Relaxed surfaces of SrCu2GeSe4 (Ama2)

Miller indices refer to the conventional cell with roughly a = 10.8 Å, b = 10.8 Å, c = 6.5 Å. A slab's termination, or an adsorbate's site, needn't be the most stable one. Unless it was free, the lattice is the bulk crystal's, which may come from another functional.

A (011) slab (8 Cu, 4 Ge, 16 Se and 4 Sr atoms), relaxed in r2SCAN with the first 11 atoms held:
32
Lattice="6.328 0 0 0 10.7618 0 0 0 25.4337" pbc="T T F"
Se 0.202 6.204 11.327
Se 0.202 9.939 11.327
Sr 3.423 0 11.362
Sr 3.423 5.381 11.362
Se 5.231 2.69 12.119
Se 3.26 8.071 13.315
Cu 1.146 6.781 13.471
Cu 1.146 9.362 13.471
Ge 0.484 2.69 13.892
Se 1.959 0.823 14.103
Se 1.959 4.558 14.103
Se 6.28 8.071 7.666
Ge 3.141 2.69 7.978
Cu 4.472 6.734 8.366
Cu 4.472 9.408 8.366
Se 4.822 0.92 8.536
Se 4.822 4.46 8.536
Se 3.084 8.071 9.78
Ge 0.688 8.071 9.904
Cu 0.023 1.414 10.29
Se 2.075 2.69 10.27
Cu 0.023 3.967 10.29
Se 0.17 8.071 15.353
Ge 4.097 8.071 15.595
Se 5.371 2.69 15.814
Cu 3.305 1.403 16.07
Cu 3.305 3.978 16.07
Sr 0.511 0.143 16.799
Sr 0.511 5.238 16.799
Se 3.663 6.193 17.013
Se 3.663 9.949 17.013
Se 2.18 2.69 17.769

A (100) slab (8 Cu, 4 Ge, 16 Se and 4 Sr atoms), relaxed in r2SCAN with the first 10 atoms held:
32
Lattice="6.5695 0 0 0 10.8174 0 0 0 26.1618" pbc="T T F"
Cu 3.93 2.368 11.681
Cu 0.645 7.776 11.681
Se 1.608 2.674 12.258
Se 4.892 8.082 12.258
Sr 0.025 0 13.081
Sr 3.31 5.409 13.081
Se 4.892 2.735 13.904
Se 1.608 8.144 13.904
Cu 0.645 3.041 14.481
Cu 3.93 8.45 14.481
Se 1.422 2.661 8.34
Se 4.75 8.256 8.306
Sr 0.307 10.62 8.305
Cu 3.517 2.442 9.304
Cu 6.326 7.032 9.431
Se 4.91 0.645 10.335
Ge 0.625 3.771 10.318
Se 4.846 4.231 10.277
Se 1.611 5.959 10.277
Ge 4.027 9.232 10.353
Se 1.725 9.651 10.657
Se 5.01 6.575 15.505
Ge 3.91 1.638 15.843
Se 1.625 4.764 15.827
Ge 0.742 6.994 15.808
Se 1.561 1.177 15.885
Se 4.896 10.268 15.884
Cu 3.041 9.195 16.731
Cu 0.232 2.967 16.858
Se 4.706 2.747 17.822
Sr 3.592 5.607 17.856
Se 1.466 7.97 17.856

A (011) slab (16 Cu, 8 Ge, 32 Se and 8 Sr atoms), relaxed in r2SCAN with the first 28 atoms held:
64
Lattice="10.7618 0 0 0 12.656 0 0 0 26.6302" pbc="T T F"
Se 2.69 0.814 11.476
Cu 1.4 2.902 11.511
Cu 3.981 2.902 11.511
Se 2.69 7.142 11.476
Cu 1.4 9.23 11.511
Cu 3.981 9.23 11.511
Se 6.204 2.716 12.524
Se 9.939 2.716 12.524
Se 6.204 9.044 12.524
Se 9.939 9.044 12.524
Sr 0 5.823 12.559
Sr 5.381 5.823 12.559
Sr 0 12.151 12.559
Sr 5.381 12.151 12.559
Se 2.69 4.015 13.315
Se 2.69 10.343 13.315
Se 8.071 5.986 14.512
Se 8.071 12.314 14.512
Cu 6.781 1.772 14.668
Cu 9.362 1.772 14.668
Cu 6.781 8.1 14.668
Cu 9.362 8.1 14.668
Ge 2.69 2.434 15.089
Ge 2.69 8.762 15.089
Se 0.823 0.959 15.3
Se 4.558 0.959 15.3
Se 0.823 7.287 15.3
Se 4.558 7.287 15.3
Se 2.69 7.239 7.554
Se 8.071 2.962 8.888
Se 8.071 9.295 8.865
Ge 2.69 12.439 9.153
Ge 2.69 5.944 9.348
Cu 6.739 4.798 9.568
Cu 9.403 4.798 9.568
Cu 6.718 11.082 9.577
Cu 9.424 11.082 9.577
Se 0.902 4.322 9.657
Se 4.479 4.322 9.657
Se 0.933 10.745 9.743
Se 4.448 10.745 9.743
Se 8.071 6.166 10.993
Se 8.071 12.468 11.005
Ge 8.071 2.208 11.1
Ge 8.071 8.563 11.097
Se 8.071 2.786 16.462
Se 8.071 9.076 16.58
Ge 8.071 5.193 16.787
Ge 8.071 11.469 16.793
Cu 1.045 11.852 16.83
Cu 4.336 11.852 16.83
Se 2.69 10.22 17.098
Se 2.69 3.694 17.159
Cu 1.424 5.849 17.252
Cu 3.957 5.849 17.252
Sr 5.439 2.448 17.808
Sr 10.704 2.448 17.808
Sr 0.186 8.589 18.019
Sr 5.195 8.589 18.019
Se 6.176 5.517 18.213
Se 9.966 5.517 18.213
Se 6.198 11.907 18.267
Se 9.945 11.907 18.267
Se 2.69 6.982 19.016

A (031) slab (16 Cu, 8 Ge, 32 Se and 8 Sr atoms), relaxed in r2SCAN with the first 28 atoms held:
64
Lattice="10.7618 0 0 0 11.241 0 0 0 27.8498" pbc="T T F"
Se 2.69 1.385 11.97
Se 2.69 8.999 12.001
Cu 6.781 6.379 12.053
Cu 9.362 6.379 12.053
Se 0.823 5.359 12.194
Se 4.558 5.359 12.194
Sr 0 10.942 12.249
Sr 5.381 10.942 12.249
Ge 8.071 2.784 12.363
Ge 2.69 6.743 12.748
Cu 1.4 3.176 13.043
Cu 3.981 3.176 13.043
Se 6.204 2.509 13.828
Se 9.939 2.509 13.828
Se 8.071 10.108 14.022
Se 8.071 6.323 14.14
Se 2.69 6.867 15.131
Cu 6.781 0.62 15.214
Cu 9.362 0.62 15.214
Se 2.69 3.24 15.162
Sr 0 5.183 15.41
Sr 5.381 5.183 15.41
Se 0.823 10.841 15.355
Se 4.558 10.841 15.355
Ge 8.071 8.266 15.524
Ge 2.69 0.984 15.909
Cu 1.4 8.658 16.204
Cu 3.981 8.658 16.204
Se 8.071 10.145 7.649
Se 8.071 6.29 7.899
Se 2.69 7.33 8.493
Se 2.69 3.527 8.648
Se 0.894 11.139 8.949
Se 4.487 11.139 8.949
Cu 6.776 0.213 9.122
Cu 9.367 0.213 9.122
Sr 0.265 5.613 9.137
Sr 5.116 5.613 9.137
Ge 8.071 8.27 9.106
Ge 2.69 1.395 9.556
Cu 1.424 8.912 9.782
Cu 3.957 8.912 9.782
Se 6.205 8.256 10.644
Se 9.938 8.256 10.644
Se 8.071 4.592 10.83
Se 8.071 0.786 11.038
Se 6.214 7.996 17.022
Se 9.929 7.996 17.022
Se 8.071 0.44 17.297
Se 8.071 4.183 17.453
Cu 6.71 5.949 18.123
Cu 9.432 5.949 18.123
Se 2.69 1.345 18.328
Se 0.894 5.129 18.4
Se 4.487 5.129 18.4
Se 2.69 8.706 18.36
Sr 0.145 10.723 18.399
Sr 5.236 10.723 18.399
Ge 8.071 2.22 18.917
Cu 0.906 2.873 18.925
Cu 4.475 2.873 18.925
Ge 2.69 6.421 19.582
Se 6.147 1.846 20.211
Se 9.995 1.846 20.211

A (010) slab (8 Cu, 4 Ge, 16 Se and 4 Sr atoms), relaxed in r2SCAN with the first 13 atoms held:
32
Lattice="6.5695 0 0 0 10.7618 0 0 0 25.6301" pbc="T T F"
Se 1.608 0.823 10.939
Se 1.608 4.558 10.939
Se 4.892 6.204 11
Se 4.892 9.939 11
Cu 0.645 6.781 11.306
Cu 0.645 9.362 11.306
Ge 0.662 2.69 12.09
Se 4.894 2.69 12.521
Se 1.699 8.071 13.109
Sr 3.31 0 13.674
Sr 3.31 5.381 13.674
Se 1.699 2.69 14.239
Se 4.894 8.071 14.826
Se 5.041 8.071 7.63
Sr 6.349 0.063 8.55
Se 4.789 2.69 8.512
Sr 6.349 5.318 8.55
Se 1.634 8.071 9.372
Ge 4.005 8.071 9.738
Cu 4 1.437 10.501
Cu 4 3.944 10.501
Ge 0.705 8.071 15.287
Cu 0.712 1.381 16.099
Cu 0.712 4 16.099
Cu 3.804 6.685 16.378
Cu 3.804 9.458 16.378
Se 4.982 0.798 16.481
Se 4.982 4.583 16.481
Se 1.531 6.223 16.511
Se 1.531 9.919 16.511
Ge 3.745 2.69 16.956
Se 1.694 2.69 17.938

A (211) slab (12 Cu, 6 Ge, 24 Se and 6 Sr atoms), relaxed in r2SCAN with the first 20 atoms held:
48
Lattice="6.328 0 0 -0.4921 15.5542 0 0 0 26.7383" pbc="T T F"
Cu 2.934 10.942 11.268
Se 4.877 6.021 11.61
Se 1.82 8.746 11.585
Cu 0.654 14.654 11.589
Se 3.26 0.105 12.413
Se 0.202 2.832 12.386
Ge 3.402 7.465 12.812
Sr 3.423 3.376 13.004
Sr 0.013 11.154 13.004
Cu 0.016 5.102 13.29
Cu 1.146 0.885 13.453
Se 3.12 11.748 13.574
Se -0.34 14.221 13.792
Ge 3.613 14.056 13.95
Se 2.104 6.02 14.197
Se 4.877 8.606 14.306
Cu 0.016 6.888 15.153
Se 1.959 1.967 15.495
Se 5.231 4.692 15.47
Cu 4.064 10.6 15.474
Se 1.264 10.057 7.609
Se 4.974 13.049 7.69
Se 3.375 6.967 8
Se 6.193 4.244 8.592
Ge -0.065 11.578 8.841
Sr 0.095 7.423 8.907
Cu 3.041 9.416 8.991
Cu 3.947 4.915 9.168
Sr 3.159 15.059 9.297
Se 0.388 0.312 9.583
Se 3.148 2.773 9.906
Ge 0.78 2.622 10.04
Cu 3.181 7.22 10.264
Se 4.978 10.085 10.285
Se 1.425 12.618 10.473
Se -0.128 11.743 16.282
Se 3.137 14.426 16.34
Cu 3.852 1.227 16.698
Sr 0.012 14.926 16.677
Ge 0.565 3.513 16.77
Sr 3.348 7.291 16.858
Cu 4.016 12.391 17.061
Se 0.224 7.833 17.396
Se 3.108 10.325 17.733
Cu 3.699 3.296 18.022
Ge 0.661 10.133 17.999
Se 5.579 1.974 18.141
Se 1.944 4.689 18.275
